Relaxed point defects in CdO (Fm-3m)

Each is one defect in a periodic cell, named by the atoms that it adds and removes. Nearby atoms may have rearranged, and its site needn't be the most stable one. Unless it was free, the lattice is the bulk crystal's, which may come from another functional.

Na in place of one Cd atom (Cd63NaO64, charge -1), relaxed in r2SCAN:
128
Lattice="-9.4117 0 9.4117 0 9.4117 9.4117 -9.4117 9.4117 0" pbc="T T T"
Cd -2.328 2.329 -0.001
Cd -4.706 4.706 -0.001
Cd -7.083 7.083 -0.001
Cd -2.328 0 2.328
Cd 0 2.329 2.328
Cd -9.411 7.083 2.328
Cd -7.083 9.411 2.328
O -2.358 2.358 2.357
O -4.706 4.706 2.356
O -7.054 7.054 2.357
O -9.412 9.412 2.408
Cd -4.706 0 4.705
O -4.706 2.357 4.705
Cd -9.411 4.706 4.705
O -7.055 4.706 4.705
Cd -4.706 4.706 4.705
O -2.357 4.706 4.705
Cd 0 4.706 4.705
O -9.412 7.05 4.707
Cd -11.762 7.061 4.703
Cd -7.061 7.061 4.703
O -4.706 7.055 4.705
O -11.774 9.412 4.707
Cd -9.412 9.412 4.704
O -7.05 9.412 4.707
Cd -4.706 9.412 4.705
Cd -11.762 11.762 4.703
O -9.412 11.774 4.707
Cd -7.061 11.762 4.703
O -9.411 4.708 7.049
O -14.115 9.412 7.049
O -4.707 9.412 7.05
O -9.412 14.116 7.049
Cd -7.083 0 7.083
Cd -9.411 2.329 7.082
O -7.053 2.358 7.053
Cd -11.762 4.703 7.061
Cd -7.061 4.703 7.061
O -4.706 4.706 7.054
Cd -14.12 7.061 7.061
O -11.764 7.06 7.06
Cd -9.412 7.056 7.055
O -7.06 7.06 7.06
Cd -4.703 7.061 7.061
O -2.358 7.054 7.053
Cd 0 7.084 7.083
Cd -11.767 9.412 7.056
O -9.411 9.412 7.059
Cd -7.056 9.412 7.055
Cd -2.328 9.412 7.083
Cd -14.12 11.762 7.06
O -11.763 11.764 7.06
Cd -9.412 11.767 7.055
O -7.06 11.764 7.06
Cd -4.703 11.762 7.061
Cd -11.762 14.12 7.061
Cd -7.061 14.12 7.061
Na -9.411 0.004 9.411
Cd -7.083 2.329 9.411
O -9.411 2.41 9.411
O -11.774 4.708 9.411
Cd -9.411 4.705 9.411
O -7.049 4.708 9.411
Cd -4.706 4.706 9.411
O -14.116 7.05 9.411
Cd -11.768 7.056 9.411
O -9.412 7.06 9.411
Cd -7.056 7.056 9.411
O -4.707 7.05 9.411
Cd -2.328 7.084 9.411
O -16.415 9.412 9.411
Cd -14.119 9.412 9.411
O -11.764 9.412 9.412
Cd -9.411 9.412 9.411
O -7.059 9.412 9.411
Cd -4.704 9.412 9.411
O -2.408 9.412 9.411
O -14.116 11.773 9.411
Cd -11.767 11.767 9.411
O -9.411 11.764 9.411
Cd -7.056 11.767 9.411
O -4.707 11.773 9.411
O -11.773 14.116 9.411
Cd -9.411 14.119 9.411
O -7.049 14.116 9.411
O -9.412 16.415 9.411
Cd -11.762 4.703 11.762
O -9.412 4.707 11.773
Cd -7.061 4.703 11.762
Cd -14.12 7.061 11.762
O -11.764 7.06 11.764
Cd -9.412 7.056 11.767
O -7.06 7.06 11.763
Cd -4.703 7.061 11.762
O -14.116 9.412 11.773
Cd -11.768 9.412 11.767
O -9.412 9.412 11.763
Cd -7.056 9.412 11.767
O -4.707 9.412 11.773
O -16.465 11.77 11.769
Cd -14.12 11.762 11.762
O -11.764 11.764 11.763
Cd -9.412 11.768 11.767
O -7.06 11.764 11.763
Cd -4.703 11.762 11.762
O -14.117 14.117 11.768
Cd -11.762 14.12 11.762
O -9.411 14.116 11.773
Cd -7.061 14.12 11.762
O -11.77 16.465 11.77
O -9.411 7.049 14.115
Cd -11.762 7.061 14.12
Cd -7.061 7.061 14.12
O -11.773 9.412 14.116
Cd -9.411 9.412 14.118
O -7.049 9.411 14.115
O -14.117 11.768 14.117
Cd -11.762 11.762 14.12
O -9.411 11.774 14.115
Cd -7.061 11.762 14.119
O -16.466 14.117 14.117
Cd -14.117 14.117 14.117
O -11.768 14.117 14.117
O -14.117 16.466 14.117
O -9.411 9.412 16.413
O -11.769 11.769 16.466
O -14.117 14.117 16.466
O -16.465 16.466 16.465

N in place of one O atom (Cd27NO26, charge +1, atomic moments summing to 1.7 μB), loosely relaxed in r2SCAN:
54
Lattice="-7.0588 0 7.0588 0 7.0588 7.0588 -7.0588 7.0588 0" pbc="T T T"
Cd -2.349 0.001 2.352
Cd -4.704 2.355 2.352
O -2.344 2.35 2.352
Cd -0.031 2.367 2.352
Cd -7.058 4.71 2.352
O -4.709 4.71 2.352
Cd -4.694 7.028 2.352
O -7.046 7.074 2.353
Cd -7.061 2.358 4.705
O -4.704 2.355 4.698
Cd -9.406 4.714 4.718
O -7.057 4.706 4.698
Cd -4.705 4.712 4.705
O -2.355 4.7 4.701
Cd -11.761 7.058 4.705
O -9.409 7.064 4.698
Cd -7.06 7.056 4.718
O -4.703 7.075 4.705
Cd -2.345 7.054 4.707
Cd -9.405 9.412 4.705
O -7.037 9.415 4.703
Cd -4.704 9.414 4.764
Cd -4.704 2.355 7
Cd -2.347 4.714 7.045
Cd -9.405 2.353 7.059
O -7.037 2.356 7.06
Cd -11.764 4.712 7.058
O -9.413 4.7 7.062
Cd -7.062 4.717 7.056
O -4.705 4.695 7.058
O -11.761 7.074 7.058
Cd -9.404 7.053 7.056
O -7.052 7.07 7.062
Cd -4.702 7.058 7.058
O -2.35 7.064 7.066
O -9.429 9.414 7.06
Cd -7.061 9.416 7.058
O -4.704 9.414 7.065
O -7.057 11.764 7.065
Cd -9.408 4.709 9.411
O -7.062 4.715 9.411
Cd -4.713 4.741 9.411
O -9.404 7.055 9.411
Cd -7.058 7.061 9.41
O -4.698 7.059 9.411
N -11.763 9.414 9.412
Cd -9.378 9.403 9.411
O -7.064 9.42 9.411
O -9.42 11.755 9.411
Cd -7.062 4.716 11.766
O -7.052 7.069 11.76
O -9.429 9.414 11.762
O -11.763 11.754 11.763
Cd -7.06 7.056 14.104

N in place of one O atom (Cd27NO26, atomic moments summing to 0.8 μB), loosely relaxed in r2SCAN:
54
Lattice="-7.0588 0 7.0588 0 7.0588 7.0588 -7.0588 7.0588 0" pbc="T T T"
O -2.348 2.35 2.352
Cd -4.704 2.355 2.352
Cd -7.058 4.71 2.352
O -4.71 4.711 2.352
Cd -2.353 4.706 2.352
Cd -9.408 7.06 2.352
O -7.045 7.076 2.353
Cd -4.702 0.003 4.706
Cd -7.054 2.358 4.708
O -4.704 2.355 4.708
Cd -2.353 2.353 4.707
Cd -9.412 4.707 4.715
O -7.062 4.714 4.698
Cd -4.706 4.707 4.707
O -2.35 4.708 4.702
O -4.704 7.044 4.714
O -9.403 7.056 4.698
Cd -7.054 7.064 4.716
O -7.075 9.415 4.71
Cd -7.054 0.005 7.048
O -4.703 4.726 7.05
Cd -2.353 4.707 7.048
O -11.762 7.043 7.049
O -7.075 2.356 7.054
Cd -11.764 4.707 7.056
O -9.408 4.708 7.061
Cd -7.056 4.71 7.057
Cd -9.409 7.06 7.057
O -7.057 7.062 7.061
Cd -4.702 7.062 7.056
O -2.345 7.057 7.065
Cd -11.763 9.414 7.064
O -9.391 9.414 7.053
Cd -7.054 9.417 7.055
O -4.704 9.414 7.055
O -7.063 11.773 7.065
Cd -7.072 2.374 9.411
O -7.072 4.724 9.411
Cd -4.72 4.72 9.411
Cd -11.746 7.049 9.411
O -9.394 7.046 9.41
Cd -7.054 7.064 9.411
O -4.697 7.058 9.41
N -11.763 9.414 9.411
Cd -9.395 9.396 9.41
O -7.06 9.42 9.411
O -9.421 11.753 9.411
Cd -7.057 4.71 11.765
Cd -9.409 7.06 11.765
O -7.057 7.062 11.761
Cd -11.763 9.414 11.758
O -9.391 9.414 11.768
O -11.762 11.785 11.773
Cd -9.413 9.412 14.114

One O vacancy (Cd27O26), relaxed in r2SCAN:
53
Lattice="7.0588 0 -7.0588 -7.0588 -7.0588 0 0 7.0588 -7.0588" pbc="T T T"
Cd 2.353 2.353 -14.116
O 0.015 0.015 -11.765
Cd 2.353 0.002 -11.765
Cd 0.002 2.353 -11.765
Cd 4.704 2.353 -11.765
Cd 2.353 4.704 -11.765
O 4.691 4.691 -11.765
O 0.002 -2.355 -9.414
Cd -2.349 -2.349 -9.408
O -2.355 0.002 -9.414
Cd -0.004 -0.004 -9.408
O 2.353 0.015 -9.426
O 0.015 2.353 -9.426
Cd 2.353 2.353 -9.413
O 4.691 2.353 -9.426
O 2.353 4.691 -9.426
O -2.355 -2.355 -7.057
Cd -0.004 -2.349 -7.063
Cd -2.349 -0.004 -7.063
O 0.002 0.002 -7.057
Cd 2.353 0 -7.059
O 4.704 0.002 -7.057
Cd 0 2.353 -7.059
O 2.353 2.353 -7.069
Cd 4.706 2.353 -7.059
O 0.002 4.704 -7.057
Cd 2.353 4.706 -7.059
O 0.015 -4.706 -7.044
O 2.353 -2.368 -7.044
O -4.706 0.015 -7.044
O -2.368 2.353 -7.044
O -2.343 -4.706 -4.706
Cd -2.353 -2.353 -4.706
O 0.015 -2.368 -4.706
O -4.706 -2.343 -4.706
O -2.368 0.015 -4.706
Cd 0 0 -4.706
O 2.353 -0.01 -4.706
Cd 4.706 0 -4.706
O -0.01 2.353 -4.706
Cd 2.353 2.353 -4.706
Cd 0 4.706 -4.706
Cd -2.353 -4.706 -2.353
Cd -4.706 -2.353 -2.353
O -2.355 -2.355 -2.355
O 0.002 0.002 -2.355
Cd 2.353 0 -2.353
Cd 0 2.353 -2.353
O -4.706 -4.706 -2.343
Cd -0.004 -2.349 -2.349
Cd -2.349 -0.004 -2.349
Cd -2.349 -2.349 -0.004
Cd -0.004 -0.004 -0.004
